Relaxed crystal structures

As2S3 (P-1), relaxed in r2SCAN+D4:
{"group": "P-1", "cell": {"a": 5.769, "b": 8.843, "c": 10.324, "alpha": 78.02, "beta": 76.07, "gamma": 89.88}, "sites": [["As", "2i", 0.0645, 0.1375, 0.3308], ["As", "2i", 0.1866, 0.8273, 0.1634], ["As", "2i", 0.3756, 0.6757, 0.8335], ["As", "2i", 0.3925, 0.3613, 0.6728], ["S", "2i", 0.057, 0.2751, 0.6272], ["S", "2i", 0.0989, 0.0795, 0.1221], ["S", "2i", 0.2486, 0.4238, 0.8799], ["S", "2i", 0.2433, 0.3791, 0.252], ["S", "2i", 0.3099, 0.7752, 0.6242], ["S", "2i", 0.5009, 0.1196, 0.7548]]}

SiAs2S5 (P-421m), relaxed in r2SCAN+D4:
{"group": "P-42_1m", "cell": {"a": 8.924, "c": 5.48}, "sites": [["Si", "2a", 0, 0, 0], ["As", "4e", 0.1455, 0.3545, 0.9738], ["S", "2c", 0, 0.5, 0.7282], ["S", "8f", 0.1152, 0.1404, 0.7509]]}

AsS3 (C2), relaxed in r2SCAN+D4:
{"group": "C2", "cell": {"a": 17.283, "b": 4.398, "c": 11.196, "beta": 97.12}, "sites": [["As", "4c", 0.2938, 0.369, 0.1114], ["As", "4c", 0.2949, 0.361, 0.404], ["S", "4c", 0.3256, 0.0197, 0.9756], ["S", "4c", 0.3236, 0.0187, 0.5543], ["S", "4c", 0.2568, 0.5633, 0.752], ["S", "4c", 0.5492, 0.8433, 0.689], ["S", "4c", 0.5065, 0.1765, 0.7934], ["S", "4c", 0.4645, 0.5104, 0.6725]]}

SiAs2S4 (P-421m), relaxed in r2SCAN+rVV10:
{"group": "P-42_1m", "cell": {"a": 8.169, "c": 5.345}, "sites": [["Si", "2a", 0, 0, 0], ["As", "4e", 0.1112, 0.3888, 0.0215], ["S", "8f", 0.008, 0.2037, 0.7495]]}

GeAs2S5 (P21), relaxed in r2SCAN+D4:
{"group": "P2_1", "cell": {"a": 5.716, "b": 9.002, "c": 8.961, "beta": 95.82}, "sites": [["Ge", "2a", 0.0229, 0, 0.2702], ["As", "2a", 0.0069, 0.1307, 0.8992], ["As", "2a", 0.0439, 0.855, 0.612], ["S", "2a", 0.2318, 0.1335, 0.1233], ["S", "2a", 0.2233, 0.3235, 0.8204], ["S", "2a", 0.2362, 0.9436, 0.8277], ["S", "2a", 0.2418, 0.6379, 0.6273], ["S", "2a", 0.2979, 0.9363, 0.4501]]}

As2S3 (C2), relaxed in r2SCAN+D4:
{"group": "C2", "cell": {"a": 11.615, "b": 4.32, "c": 11.438, "beta": 121.64}, "sites": [["As", "4c", 0.3166, 0.3644, 0.1433], ["As", "4c", 0.3116, 0.361, 0.4217], ["S", "4c", 0.3819, 0.0131, 0.0427], ["S", "4c", 0.3844, 0.0131, 0.5971], ["S", "4c", 0.2879, 0.5658, 0.7711]]}

AsS3 (C2), relaxed in r2SCAN+rVV10:
{"group": "C2", "cell": {"a": 17.131, "b": 4.393, "c": 11.178, "beta": 97.22}, "sites": [["As", "4c", 0.2946, 0.369, 0.1114], ["As", "4c", 0.2958, 0.3603, 0.4043], ["S", "4c", 0.3264, 0.0186, 0.9753], ["S", "4c", 0.3242, 0.0178, 0.5553], ["S", "4c", 0.2563, 0.561, 0.752], ["S", "4c", 0.5499, 0.8419, 0.6893], ["S", "4c", 0.5064, 0.175, 0.7938], ["S", "4c", 0.4642, 0.5089, 0.6721]]}
